Relaxed point defects in Rb3Hg2Cl2F5 (I4/mmm)

Each is one defect in a periodic cell, named by the atoms that it adds and removes. Nearby atoms may have rearranged, and its site needn't be the most stable one. Unless it was free, the lattice is the bulk crystal's, which may come from another functional.

One F vacancy (Cl10F24Hg10Rb15, charge +1), loosely relaxed in r2SCAN:
59
Lattice="4.6639 9.3278 0 9.3278 -4.6639 0 -2.332 -2.332 -12.1133" pbc="T T T"
F 4.683 0.022 -12.111
F 7.093 0.03 -10.165
F 9.331 2.243 -10.16
F 2.224 4.655 -10.167
F -0.01 -2.319 -10.06
F 9.31 -2.234 -10.145
F 6.986 4.655 -10.053
F 6.994 -4.651 -10.042
F 4.68 -2.333 -10.045
F 2.34 0.017 -10.042
F 4.656 2.333 -10.035
Hg 4.648 -4.695 -9.884
Hg 0.011 0.041 -9.883
Hg 4.701 -0.008 -9.877
Hg 4.623 4.679 -9.889
Hg 9.322 0.005 -9.799
Rb 11.663 2.348 -8.164
Rb 2.328 -2.327 -8.149
Rb 6.986 -2.346 -8.113
Rb 2.342 2.33 -8.116
Rb 6.982 2.348 -8.117
Cl 0.009 0.044 -7.382
Cl 4.705 -0.004 -7.371
Cl 9.31 4.635 -7.382
Cl 4.621 4.671 -7.393
Cl 9.309 -0.006 -7.268
Cl 11.671 2.343 -4.857
Cl 2.3 -2.325 -4.751
Cl 6.984 -2.381 -4.731
Cl 7.026 2.329 -4.729
Cl 2.346 2.367 -4.729
Rb 0.012 0.014 -3.997
Rb 4.667 -0.002 -3.967
Rb 4.673 4.661 -3.998
Rb 9.308 4.668 -3.997
Rb 9.319 -0.014 -3.949
Hg 11.658 2.333 -2.317
Hg 6.981 -2.372 -2.229
Hg 7.029 2.322 -2.228
Hg 2.344 2.371 -2.229
Hg 6.957 7.009 -2.239
F 4.652 -2.341 -2.067
F 9.327 -2.339 -2.073
F 2.318 0.006 -2.069
F 7.001 -0.008 -2.059
F 4.671 2.348 -2.061
F 6.994 4.669 -2.082
F 9.421 2.339 -1.954
F 11.655 4.566 -1.952
F 4.569 6.994 -1.968
F 2.33 4.767 -1.942
F 7.016 -2.352 -0.001
Rb 9.209 -0.105 0.001
Rb 4.661 0.004 0.001
Rb 0.113 0.112 -0.004
F 2.322 2.352 -0.001
Rb 4.773 4.554 -0.002
Rb 9.214 4.777 -0.001
F 6.967 6.98 -0.002

One F vacancy (Cl10F24Hg10Rb15, charge -1), loosely relaxed in r2SCAN:
59
Lattice="4.6639 9.3278 0 9.3278 -4.6639 0 -2.332 -2.332 -12.1133" pbc="T T T"
F 4.444 -4.351 -12.11
Rb 6.741 -2.385 -12.11
Rb 2.328 -2.33 -12.111
Rb 6.94 2.589 -12.111
F 4.979 4.861 -12.102
Hg 9.333 0.002 -10.769
F 9.35 -2.44 -10.195
F 6.888 0 -10.228
F 9.326 2.448 -10.214
F 2.442 4.703 -10.208
F 6.997 -4.662 -10.134
F 4.658 2.339 -10.128
Hg 4.668 -4.657 -9.862
F 4.664 -2.351 -9.892
F 0.006 -2.308 -9.897
Hg -0.002 -0.003 -9.864
F 2.353 -0.003 -9.897
Hg 4.663 0.007 -9.885
Hg 4.665 4.666 -9.854
F 6.976 4.667 -9.877
Rb 7.047 -2.273 -8.204
Rb 7.049 2.297 -8.2
Rb 11.617 2.276 -8.177
Rb 2.266 2.374 -8.2
Rb 2.337 -2.336 -8.056
Cl 9.324 0.011 -7.958
Cl -0.069 -0.011 -7.305
Cl 4.679 0.053 -7.34
Cl 4.615 4.627 -7.3
Cl 9.401 4.639 -7.302
Cl 2.313 -2.379 -4.773
Cl 7.067 -2.31 -4.808
Cl 2.25 2.36 -4.811
Cl 7.033 2.374 -4.813
Cl 11.656 2.323 -4.168
Rb 4.655 0.007 -4.056
Rb -0.06 -0.055 -3.911
Rb 9.367 0.061 -3.93
Rb 9.392 4.627 -3.913
Rb 4.607 4.703 -3.915
Hg 2.323 2.328 -2.252
Hg 6.993 2.337 -2.259
F 4.64 -2.324 -2.216
Hg 6.992 -2.323 -2.248
F 2.332 0.023 -2.219
F 6.985 -0.015 -2.215
F 4.681 2.331 -2.233
Hg 6.995 6.993 -2.228
F 9.321 -2.331 -1.977
F 6.996 4.66 -1.984
F 9.22 2.301 -1.914
F 2.329 4.554 -1.914
F 11.635 4.776 -1.927
F 4.768 7.01 -1.901
Hg 11.655 2.333 -1.351
Rb 0.25 0.061 -0.001
F 2.539 2.03 -0.003
F 6.677 2.137 -0.012
Rb 4.709 4.412 -0.004

One Cl vacancy (Cl9F25Hg10Rb15, charge +1), relaxed in r2SCAN:
59
Lattice="4.6639 9.3278 0 9.3278 -4.6639 0 -2.332 -2.332 -12.1133" pbc="T T T"
Rb -2.301 -2.276 -12.11
Rb 2.383 2.312 -12.053
Rb 6.937 2.36 -12.053
Rb 6.981 -2.357 -12.044
F 9.293 -0.105 -11.965
F 0.005 -2.299 -10.159
F 6.998 -4.672 -10.059
F 4.642 -2.377 -10.123
F 2.36 -0.023 -10.122
F 6.957 4.683 -10.112
F 4.67 2.34 -10.001
F 9.273 2.334 -9.952
F 2.339 4.69 -9.951
Hg 4.645 -4.681 -9.892
Hg 0.021 0.011 -9.893
Hg 4.675 -0.019 -9.865
F 6.991 -0.047 -9.896
Hg 4.65 4.682 -9.893
F 9.356 -2.35 -9.838
Hg 9.325 -0.006 -9.753
Rb 11.653 2.357 -8.214
Rb 2.349 -2.341 -8.145
Rb 7.009 -2.341 -8.064
Rb 2.353 2.333 -8.068
Rb 6.962 2.327 -8.073
Cl -0.008 -0.087 -7.336
Cl 4.623 -0.04 -7.336
Cl 4.657 4.747 -7.34
Cl 9.333 4.653 -7.336
Cl 9.386 0.062 -7.246
Cl 2.338 -2.273 -4.733
Cl 6.947 -2.337 -4.724
Cl 2.395 2.337 -4.725
Cl 7.006 2.27 -4.721
Rb 9.272 -0.086 -3.973
Rb 0.064 0.086 -4.026
Rb 4.758 4.613 -4.022
Rb 9.243 4.716 -4.015
Rb 4.667 -0.001 -3.939
F 2.361 4.793 -2.461
F 9.446 2.329 -2.406
F 11.654 4.541 -2.436
F 4.545 7.02 -2.434
Hg 6.978 -2.367 -2.227
Hg 7.031 2.314 -2.212
Hg 2.357 2.378 -2.223
Hg 6.964 7.017 -2.237
F 9.332 -2.34 -2.082
Hg 11.662 2.333 -2.102
F 6.997 4.659 -2.099
F 4.648 -2.342 -1.997
F 2.317 0.027 -1.988
F 7.019 -0.014 -1.981
F 4.687 2.335 -1.988
F 7.031 -2.639 -0.038
Rb 4.674 -0.003 -0.009
F 7.291 2.395 -0.007
F 2.296 2.687 -0.035
F 6.71 6.931 -0.046

One Cl vacancy (Cl9F25Hg10Rb15, charge -1), loosely relaxed in r2SCAN:
59
Lattice="4.6639 9.3278 0 9.3278 -4.6639 0 -2.332 -2.332 -12.1133" pbc="T T T"
F 4.295 -4.62 -12.065
Rb 2.337 -2.328 -12.081
F 4.585 -0.222 -12.07
F 0.304 0.164 -12.067
F 4.96 4.715 -12.064
F 9.315 -0.035 -11.903
F 6.996 -4.724 -10.115
F 2.381 4.681 -10.065
F 0.029 -2.337 -9.965
F 6.959 0.033 -9.991
F 4.628 2.323 -9.967
F 9.333 2.371 -10.034
Hg 4.674 -4.651 -9.862
F 9.297 -2.37 -9.914
Hg -0.011 -0.025 -9.864
Hg 4.646 -0.004 -9.863
Hg 4.687 4.646 -9.854
F 4.662 -2.351 -9.847
F 2.328 -0.066 -9.815
Hg 9.328 0.002 -9.763
F 7 4.69 -9.734
Rb 11.685 2.327 -8.192
Rb 6.991 -2.337 -8.113
Rb 2.321 2.288 -8.111
Rb 6.978 2.354 -8.103
Rb 2.34 -2.346 -8.026
Cl -0.087 -0.041 -7.293
Cl 4.698 0.015 -7.317
Cl 9.372 0.041 -7.306
Cl 9.432 4.586 -7.29
Cl 4.564 4.672 -7.289
Cl 2.269 -2.294 -4.787
Cl 7.024 -2.348 -4.814
Cl 2.322 2.339 -4.814
Cl 7.056 2.319 -4.821
Rb 4.668 0.007 -4.036
Rb 4.727 4.611 -3.953
Rb 9.263 4.729 -3.961
Rb 9.296 -0.059 -3.924
Rb 0.04 0.073 -3.922
Hg 11.665 2.345 -3.554
F 4.601 -2.261 -2.277
Hg 6.974 -2.337 -2.203
F 6.978 -0.058 -2.174
Hg 2.349 2.345 -2.207
F 4.731 2.28 -2.21
Hg 7.019 2.317 -2.22
F 2.351 4.587 -2.166
Hg 6.983 7.015 -2.193
F 2.332 0.074 -2.075
F 9.251 2.311 -2.095
F 6.993 4.657 -2.085
F 11.627 4.759 -2.089
F 9.325 -2.316 -1.995
F 4.754 7.016 -2.048
Rb 9.588 0.227 -0.076
Rb 13.715 4.445 -0.089
Rb 9.502 4.482 -0.075
Rb 4.439 4.863 -0.082

One Rb vacancy (Cl10F25Hg10Rb14, charge -1), loosely relaxed in r2SCAN:
59
Lattice="4.6639 9.3278 0 9.3278 -4.6639 0 -2.332 -2.332 -12.1133" pbc="T T T"
F 4.648 -4.597 -12.087
Rb 2.396 -2.36 -12.082
Rb 7.023 -2.278 -12.089
F 0.034 0.023 -12.084
Rb 2.305 2.267 -12.091
Rb 6.929 2.357 -12.091
F 4.736 4.597 -12.086
Rb 11.653 2.344 -11.979
F 6.985 -4.479 -10.208
F 0.18 -2.323 -10.221
F 9.147 2.315 -10.233
F 2.337 4.486 -10.234
F 4.629 -2.324 -9.995
F 9.327 -2.322 -10.004
F 2.334 0.033 -9.998
F 6.994 -0.035 -10.012
F 4.697 2.326 -9.993
F 6.999 4.668 -9.991
Hg 4.664 0 -9.854
Hg 4.701 -4.718 -9.834
Hg -0.053 -0.036 -9.83
Hg 9.38 0.04 -9.84
Hg 4.625 4.718 -9.836
Rb 6.994 -2.355 -8.138
Rb 2.301 -2.324 -8.135
Rb 7.02 2.33 -8.147
Rb 2.334 2.361 -8.139
Cl 4.681 4.643 -7.352
Cl 0.026 0.036 -7.346
Cl 4.662 0.002 -7.306
Cl 9.292 -0.024 -7.345
Cl 9.295 4.694 -7.344
Cl 2.333 -2.327 -4.758
Cl 7.006 -2.335 -4.762
Cl 2.331 2.316 -4.759
Cl 6.994 2.328 -4.786
Cl 11.67 2.342 -4.705
Rb -0.005 -0.009 -3.98
Rb 4.668 -0.007 -3.989
Rb 9.345 0.006 -4.005
Rb 4.655 4.672 -4.004
Rb 9.339 4.657 -4.006
Hg 6.992 2.332 -2.252
Hg 7.002 -2.329 -2.215
Hg 2.332 2.322 -2.214
Hg 11.661 2.337 -2.216
Hg 6.996 6.996 -2.212
F 4.664 -2.332 -2.125
F 9.333 -2.329 -2.102
F 2.348 -0.001 -2.088
F 7.004 -0.001 -2.13
F 4.668 2.315 -2.128
F 9.302 2.341 -2.096
F 2.342 4.639 -2.092
F 6.988 4.663 -2.14
F 11.65 4.691 -2.058
F 4.687 6.999 -2.053
F 6.973 2.339 -0.009
F 11.614 2.294 -0.005

One Hg vacancy (Cl10F25Hg9Rb15, charge -2), loosely relaxed in r2SCAN:
59
Lattice="4.6639 9.3278 0 9.3278 -4.6639 0 -2.332 -2.332 -12.1133" pbc="T T T"
F 4.34 -4.626 -12.089
F 4.586 -0.337 -12.102
F 0.36 -0.088 -12.086
F 4.708 4.996 -12.08
F 9.325 0.014 -11.907
F 6.996 -4.611 -10.091
F 9.297 -2.368 -10.046
F 6.946 0.022 -10.031
F 4.684 2.331 -10.045
F 9.339 2.374 -10.036
F 2.367 4.612 -10.034
Hg 4.671 -4.641 -9.896
F 0.054 -2.321 -9.86
F 4.612 -2.326 -9.857
Hg -0.007 -0.014 -9.898
Hg 4.641 0.014 -9.907
Hg 4.678 4.661 -9.885
F 6.988 4.692 -9.864
F 2.344 -0.005 -9.829
Hg 9.324 0.002 -9.773
Rb 11.682 2.341 -8.218
Rb 2.323 -2.331 -8.053
Rb 6.972 -2.337 -8.146
Rb 2.336 2.323 -8.13
Rb 7 2.365 -8.139
Cl 4.705 0.041 -7.334
Cl 9.298 -0.011 -7.343
Cl -0.031 0.056 -7.344
Cl 4.632 4.605 -7.332
Cl 9.359 4.652 -7.344
Cl 11.653 2.305 -5.006
Cl 2.404 -2.454 -4.803
Cl 7.116 -2.266 -4.832
Cl 2.21 2.275 -4.822
Cl 6.964 2.43 -4.828
Rb 4.665 -0.001 -4.052
Rb -0.143 -0.207 -3.958
Rb 9.532 4.513 -3.951
Rb 9.477 0.19 -3.905
Rb 4.471 4.792 -3.936
Hg 7.038 -2.296 -2.251
Hg 6.956 2.373 -2.251
F 4.648 -2.302 -2.207
F 2.359 0.017 -2.222
F 6.963 -0.024 -2.212
Hg 2.293 2.289 -2.239
F 4.683 2.302 -2.237
Hg 7.037 6.953 -2.23
F 9.18 2.362 -2.069
F 2.307 4.513 -2.06
F 11.693 4.804 -2.101
F 4.809 6.967 -2.089
F 9.329 -2.319 -1.832
F 6.989 4.662 -1.829
Rb 9.515 0.259 -0.106
Rb 13.781 4.395 -0.126
Rb 9.597 4.469 -0.123
Rb 4.4 4.869 -0.117
Rb 4.666 -0.01 -0.018

One interstitial F atom (Cl10F26Hg10Rb15, charge -1), relaxed in r2SCAN:
61
Lattice="4.6639 9.3278 0 9.3278 -4.6639 0 -2.332 -2.332 -12.1133" pbc="T T T"
F 4.47 -4.742 -12.062
Rb 6.883 -2.088 -12.096
F -0.085 -1.245 -12.068
F 9.102 0.209 -12.062
F 0.033 1.357 -12.059
Rb 11.38 2.316 -12.089
Rb 6.977 2.397 -12.06
Rb 2.373 -2.5 -12.019
F 4.835 0.203 -12.047
Rb 2.567 2.439 -12.024
F 4.836 4.577 -12.043
Hg 0.003 0.053 -10.159
F 6.954 -4.57 -10.067
F 2.329 4.785 -10.093
F 4.635 -2.289 -10.014
F 2.373 0.037 -10.045
F 6.964 0.033 -9.874
F 4.623 2.401 -9.859
F 9.305 2.357 -9.923
F 7.001 4.653 -9.887
Hg 4.666 -4.625 -9.814
Hg 4.645 0.048 -9.793
Hg 9.328 0.023 -9.819
Hg 4.647 4.732 -9.787
F 0.07 -2.337 -9.616
F 9.399 -2.226 -9.585
Rb 7.029 -2.304 -8.07
Rb 11.688 2.414 -8.081
Rb 2.323 -2.284 -8.027
Rb 6.984 2.376 -8.034
Rb 2.31 2.343 -7.927
Cl -0.004 0.048 -7.495
Cl 4.66 0.011 -7.251
Cl 9.342 4.721 -7.282
Cl 9.353 0.132 -7.248
Cl 4.613 4.643 -7.221
Cl 2.286 -2.359 -4.75
Cl 11.671 2.478 -4.776
Cl 6.979 -2.256 -4.745
Cl 6.943 2.376 -4.715
Cl 2.308 2.387 -4.511
Rb 0.001 0.081 -4.068
Rb 9.311 0.06 -3.978
Rb 9.305 4.717 -3.963
Rb 4.616 0.065 -3.937
Rb 4.605 4.704 -3.924
F 2.271 0 -2.416
F 2.253 4.789 -2.401
Hg 6.981 -2.276 -2.206
Hg 6.954 2.397 -2.179
Hg 11.637 2.371 -2.207
Hg 6.964 7.076 -2.179
F 4.662 -2.287 -2.115
F 9.281 2.399 -2.137
F 7.008 4.749 -2.071
F 11.654 4.7 -2.12
F 9.255 -2.198 -1.97
F 6.934 0.06 -1.974
Hg 2.298 2.392 -1.854
F 4.672 2.429 -1.943
F 4.635 7.023 -1.931

One interstitial Cl atom (Cl11F25Hg10Rb15, charge +1), loosely relaxed in r2SCAN:
61
Lattice="4.6639 9.3278 0 9.3278 -4.6639 0 -2.332 -2.332 -12.1133" pbc="T T T"
F 4.55 -4.786 -12.101
Rb 2.265 -2.317 -12.109
F -0.137 -0.094 -12.066
Rb 6.967 2.39 -12.075
Rb 6.991 -2.259 -12.032
F 4.827 0.218 -12.047
Rb 2.428 2.295 -12.002
F 9.007 0.102 -11.92
F 6.907 -4.471 -10.061
F 4.467 -2.294 -10.101
F 9.462 -2.3 -10.08
F 2.297 0.018 -10.072
F 9.146 2.396 -9.991
Hg 4.579 4.712 -9.953
F 6.824 4.68 -9.966
Hg 4.536 -4.59 -9.879
F -0.088 -2.328 -9.928
Hg -0.054 0.064 -9.852
F 2.333 4.764 -9.942
F 6.903 -0.102 -9.81
Hg 4.604 0.028 -9.811
Hg 9.268 0.018 -9.762
F 4.573 2.418 -9.848
Rb 11.435 2.563 -8.429
Rb 2.238 -2.26 -8.117
Rb 6.995 2.243 -8.066
Rb 6.902 -2.314 -8.03
Rb 2.28 2.35 -8.047
Cl -0.1 0.037 -7.349
Cl 4.553 0.013 -7.275
Cl 9.362 0.031 -7.289
Cl 9.167 4.744 -7.348
Cl 4.897 4.461 -7.162
Cl 3.487 5.889 -6.037
Cl 11.416 2.627 -4.914
Cl 2.253 -2.313 -4.76
Cl 6.98 -2.28 -4.73
Cl 7.017 2.294 -4.679
Cl 2.39 2.414 -4.694
Rb -0.001 0.076 -4.003
Rb 9.244 4.773 -3.964
Rb 4.639 0.03 -3.942
Rb 9.336 -0.008 -3.943
Rb 4.806 4.516 -3.609
Hg 6.966 7.031 -2.293
Hg 6.971 -2.297 -2.216
F 9.428 2.346 -2.224
Hg 2.329 2.364 -2.18
F 11.674 4.651 -2.175
F 4.551 7.033 -2.167
F 9.308 -2.298 -2.059
F 4.65 -2.238 -2.08
F 2.249 0.039 -2.077
Hg 7.043 2.322 -2.148
Hg 11.661 2.362 -2.06
F 2.37 4.729 -2.032
F 7.1 4.662 -2.037
F 7.05 0.028 -1.925
F 4.67 2.288 -1.888
Rb 9.295 -4.516 -0.054
F 6.84 6.935 -0.12

One interstitial Cl atom (Cl11F25Hg10Rb15, charge -1), loosely relaxed in r2SCAN:
61
Lattice="4.6639 9.3278 0 9.3278 -4.6639 0 -2.332 -2.332 -12.1133" pbc="T T T"
Rb -2.084 -2.311 -12.076
Rb 2.251 -2.337 -12.105
Cl 9.28 -1.639 -12.102
F 0.102 -0.327 -12.091
F 9.38 1.28 -12.083
Rb 2.893 2.179 -12.07
F 4.727 4.655 -12.105
F 6.955 -4.632 -10.132
Hg 9.33 0.005 -10.106
F 4.528 -2.391 -9.96
F 0.048 -2.31 -9.954
F 6.934 -0.043 -10.02
F 2.375 0.055 -9.974
F 4.774 2.317 -9.977
F 2.395 4.67 -10.002
Hg 4.643 -4.731 -9.85
Hg -0.01 0.038 -9.871
F 6.961 4.632 -9.943
Hg 4.671 -0.042 -9.824
Hg 4.663 4.675 -9.818
F 9.329 2.348 -9.589
F 9.359 -2.448 -9.39
Rb 2.319 -2.345 -8.085
Rb 6.983 -2.341 -8.077
Rb 6.989 2.296 -8.08
Rb 2.351 2.321 -8.011
Rb 11.629 2.29 -7.98
Cl 9.316 0.012 -7.482
Cl -0.041 -0.163 -7.286
Cl 4.653 -0.035 -7.293
Cl 4.667 4.646 -7.283
Cl 9.328 4.721 -7.296
Cl 2.295 -2.339 -4.793
Cl 6.987 -2.268 -4.815
Cl 2.262 2.187 -4.776
Cl 6.92 2.341 -4.813
Cl 11.618 2.361 -4.606
Rb 9.281 0.033 -4.169
Rb 9.271 4.644 -4.05
Rb -0.067 -0.027 -3.993
Rb 4.608 0.001 -4.006
Rb 4.622 4.691 -4.012
F 2.23 4.562 -2.706
F 11.533 4.682 -2.458
Hg 6.947 -2.384 -2.27
Hg 6.966 2.314 -2.286
Hg 6.964 7.021 -2.269
F 4.608 -2.319 -2.161
F 6.855 -0.037 -2.187
Hg 2.286 2.389 -2.188
F 2.364 0.034 -2.111
F 9.231 2.314 -2.109
F 4.671 2.429 -2.107
F 7.067 4.667 -2.098
F 4.685 7.044 -2.061
Hg 11.615 2.341 -1.97
F 9.252 -2.377 -1.949
F 6.722 -2.25 -0.001
Rb 8.683 -0.143 -0.024
F 6.896 2.175 0.001
Rb 9.275 4.856 -0.023

One interstitial Rb atom (Cl10F25Hg10Rb16, charge +1), loosely relaxed in r2SCAN:
61
Lattice="4.6639 9.3278 0 9.3278 -4.6639 0 -2.332 -2.332 -12.1133" pbc="T T T"
F 4.61 -4.948 -12.109
Rb 2.34 -2.182 -12.098
Rb 7.054 -0.736 -12.079
F 4.525 0.243 -12.09
F 9.579 0.211 -12.067
Rb 2.429 2.371 -12.085
Rb 6.924 2.781 -12.101
F 4.617 4.637 -12.101
Rb 2.457 6.703 -12.094
F 5.031 -2.29 -10.291
F 8.94 -2.31 -10.297
F 7.024 4.933 -10.119
F 2.336 0.105 -10.009
F 2.388 4.533 -9.992
F 0.006 -2.3 -9.949
F 4.795 2.367 -9.946
F 6.999 -4.918 -9.792
Hg 4.645 -4.643 -9.838
Hg 4.651 0.021 -9.813
Hg 9.409 0.003 -9.79
Hg 0.024 0.053 -9.841
F 9.287 2.338 -9.834
Hg 4.714 4.701 -9.826
F 7.021 0.189 -9.629
Rb 2.26 -2.265 -8.07
Rb 7.002 -2.301 -8.084
Rb 2.462 2.349 -8.03
Rb 11.665 2.311 -8.015
Rb 7.047 2.365 -7.979
Cl 4.617 -0.07 -7.318
Cl 9.429 -0.108 -7.298
Cl 0.049 0.143 -7.347
Cl 4.729 4.693 -7.308
Cl 9.279 4.807 -7.35
Cl 2.373 -2.328 -4.778
Cl 6.947 -2.239 -4.761
Cl 11.748 2.224 -4.776
Cl 6.95 2.24 -4.745
Cl 2.386 2.437 -4.73
Rb 0 -0.044 -4.09
Rb 9.357 4.666 -4.11
Rb 4.598 0.027 -4.009
Rb 9.332 -0.005 -3.994
Rb 4.775 4.66 -4.013
F 9.347 2.484 -2.436
F 9.32 -2.628 -2.303
Hg 6.962 -2.339 -2.274
Hg 6.983 2.334 -2.251
Hg 11.725 2.324 -2.265
Hg 2.36 2.355 -2.25
Hg 7.029 7.013 -2.265
F 11.554 4.64 -2.204
F 2.313 -0.002 -2.147
F 4.678 2.418 -2.054
F 7.125 4.689 -2.13
F 4.692 6.853 -2.068
F 4.681 -2.065 -1.969
F 7.34 0.017 -1.811
F 11.29 0.029 -1.797
Rb 9.312 -1.33 -0.003
F 2.418 2.085 -0.002

One interstitial Hg atom (Cl10F25Hg11Rb15, charge +2), relaxed in r2SCAN:
61
Lattice="4.6639 9.3278 0 9.3278 -4.6639 0 -2.332 -2.332 -12.1133" pbc="T T T"
F -0.116 0.572 -12.102
F 5.042 -4.806 -12.008
Rb 2.367 6.973 -12.043
F 7.012 4.608 -10.281
F 4.74 2.341 -10.234
F 4.549 -2.338 -10.139
F 7.03 -0.083 -10.086
F 0.002 -2.237 -9.97
Hg 9.329 -0.093 -9.964
Hg 4.64 0.002 -9.997
F 2.24 0.067 -10.009
F 9.337 2.161 -9.957
F 2.301 4.667 -10.04
Hg 4.713 4.718 -9.974
Hg 4.643 -4.744 -9.876
Hg -0.011 0.069 -9.915
F 7.071 -4.709 -9.83
F 9.305 -2.298 -9.332
Rb 2.642 2.389 -8.368
Rb 6.655 -2.356 -8.303
Rb 2.342 -2.3 -8.169
Rb 6.967 2.294 -8.209
Rb 11.66 2.301 -8.087
Cl 4.651 0.027 -7.477
Cl 4.748 4.704 -7.476
Cl 9.21 4.599 -7.422
Cl 0.004 -0.018 -7.13
Cl 9.291 0.002 -7.148
Hg 9.334 -2.34 -6.317
Cl 2.218 2.299 -4.998
Cl 7.121 -2.355 -4.943
Cl 7.005 2.36 -4.795
Cl 2.379 -2.306 -4.747
Cl 11.641 2.408 -4.73
Rb 4.685 0.014 -4.071
Rb 4.677 4.694 -4.126
Rb 9.324 4.676 -4.003
Rb 0.006 -0.143 -3.775
Rb 9.304 0.164 -3.833
F 2.402 4.579 -2.43
F 9.31 -2.325 -2.272
F 4.614 2.333 -2.277
Hg 6.963 2.358 -2.309
Hg 7.024 7.011 -2.266
Hg 7.015 -2.352 -2.166
F 4.749 -2.312 -2.163
Hg 11.654 2.301 -2.246
Hg 2.316 2.351 -2.198
F 6.967 -0.07 -2.148
F 2.366 0.111 -2.125
F 11.633 4.697 -2.058
F 9.295 2.354 -2.006
F 7.046 4.689 -2.027
F 4.675 6.967 -2.04
Rb 4.681 4.648 -0.166
Rb 4.689 -0.008 -0.062
F 11.644 1.86 -0.095
F 6.776 2.236 -0.089
Rb 9.313 4.628 -0.059
F 6.98 7.281 -0.068
Rb 9.213 0.001 -0.049

F in place of one Rb atom (Cl10F26Hg10Rb14, charge -2), loosely relaxed in r2SCAN:
60
Lattice="4.6639 9.3278 0 9.3278 -4.6639 0 -2.332 -2.332 -12.1133" pbc="T T T"
F 3.314 6.985 -10.318
F 6.82 -4.373 -10.157
F 1.211 -2.367 -10.244
F 7.064 4.399 -10.15
Hg -0.065 -0.349 -10.074
F 6.95 0.033 -10.13
F 2.335 0.295 -10.086
F 9.25 2.268 -10.093
F 4.698 2.415 -10.056
Hg 4.615 -4.653 -10.03
F 9.2 -2.336 -10.05
F 4.626 -2.245 -10.022
Hg 9.315 -0.041 -9.979
Hg 4.607 0.096 -9.983
F 2.276 4.35 -10.034
Hg 4.614 5.002 -10.041
Rb 6.981 -2.35 -8.236
Rb 2.25 2.306 -8.164
Rb 6.932 2.375 -8.244
Rb 2.493 -2.239 -7.986
Rb 11.394 2.303 -8.021
Cl -0.103 -0.145 -7.593
Cl 4.647 4.802 -7.502
Cl 9.188 -0.021 -7.377
Cl 4.713 0.073 -7.386
Cl 9.267 4.675 -7.391
Cl 6.958 -2.384 -4.909
Cl 2.34 2.33 -4.862
Cl 6.959 2.383 -4.933
Cl 2.282 -2.298 -4.789
Cl 11.602 2.326 -4.824
Rb 9.299 -0.05 -4.086
Rb 4.621 0.012 -4.098
Rb 4.633 4.693 -4.082
Rb 9.287 4.671 -4.08
Hg 7 -2.406 -2.442
F 6.97 0.003 -2.411
Hg 11.645 2.343 -2.375
Hg 6.983 2.35 -2.392
F 4.629 -2.271 -2.269
Hg 2.269 2.278 -2.35
F 4.652 2.368 -2.25
F 2.296 4.631 -2.274
Hg 6.927 7.071 -2.313
F 9.29 2.215 -2.23
F 7.049 4.668 -2.239
F 9.297 -2.18 -2.056
F 4.626 6.797 -2.063
F 11.286 4.637 -2.035
F 2.511 0.033 -1.931
Rb 13.698 4.642 -0.482
Rb 5.017 0.012 -0.308
F 6.943 -2.252 -0.228
F 11.678 2.255 -0.154
Rb 9.442 0.013 -0.076
F 6.986 2.262 -0.149
F 2.318 2.534 -0.095
Rb 9.136 4.71 -0.063
F 6.936 6.811 -0.109
Rb 4.575 4.671 -0.019

F in place of one Hg atom (Cl10F26Hg9Rb15, charge -1), relaxed in r2SCAN:
60
Lattice="4.6639 9.3278 0 9.3278 -4.6639 0 -2.332 -2.332 -12.1133" pbc="T T T"
F 4.513 -4.517 -12.091
Rb 2.369 -2.435 -12.078
F 4.732 4.944 -12.083
F 9.431 0.162 -11.805
F 7.037 -4.58 -10.124
F 9.304 -2.37 -10.033
F 6.941 0.032 -10.03
F 4.719 2.35 -10.029
F 9.331 2.428 -9.964
F 2.408 4.634 -9.954
Hg 4.704 -4.599 -9.878
F 0.087 -2.284 -9.943
F 4.658 -2.263 -9.947
Hg 0.032 0.008 -9.918
F 2.367 0.027 -9.937
Hg 4.658 0.056 -9.927
Hg 4.715 4.681 -9.883
F 7.023 4.744 -9.931
Hg 9.331 0.031 -9.721
Rb 6.989 -2.317 -8.15
Rb 11.704 2.375 -8.241
Rb 2.358 -2.292 -8.066
Rb 2.364 2.352 -8.124
Rb 7.022 2.402 -8.122
Cl 0.011 0.058 -7.386
Cl 4.703 0.081 -7.358
Cl 4.685 4.662 -7.362
Cl 9.374 4.71 -7.363
Cl 9.297 -0.011 -7.315
Cl 11.603 2.308 -5.168
Cl 7.143 -2.266 -4.861
Cl 2.44 -2.489 -4.795
Cl 2.31 2.244 -4.755
Cl 6.839 2.528 -4.73
Rb 4.692 -0.132 -4.092
Rb -0.184 -0.25 -3.994
Rb 9.424 0.149 -3.981
Rb 9.607 4.553 -4.033
Rb 4.428 4.924 -3.971
Hg 7.057 -2.293 -2.274
F 4.643 -2.36 -2.161
F 2.212 -0.037 -2.217
F 7.064 -0.027 -2.218
Hg 2.323 2.144 -2.24
Hg 6.828 2.377 -2.237
F 8.989 2.529 -2.161
Hg 7.034 6.878 -2.229
F 4.669 1.912 -2.127
F 2.403 4.286 -2.107
F 11.702 4.836 -2.114
F 4.821 7.028 -2.105
F 10.767 1.448 -2.015
F 9.368 -2.313 -1.907
F 6.585 4.637 -1.812
Rb 9.689 4.466 -0.104
Rb 13.844 4.459 -0.148
Rb 4.324 5.026 -0.077
Rb 9.32 0.09 -0.034
F 6.955 2.102 -0.045
F 2.556 2.195 -0.027
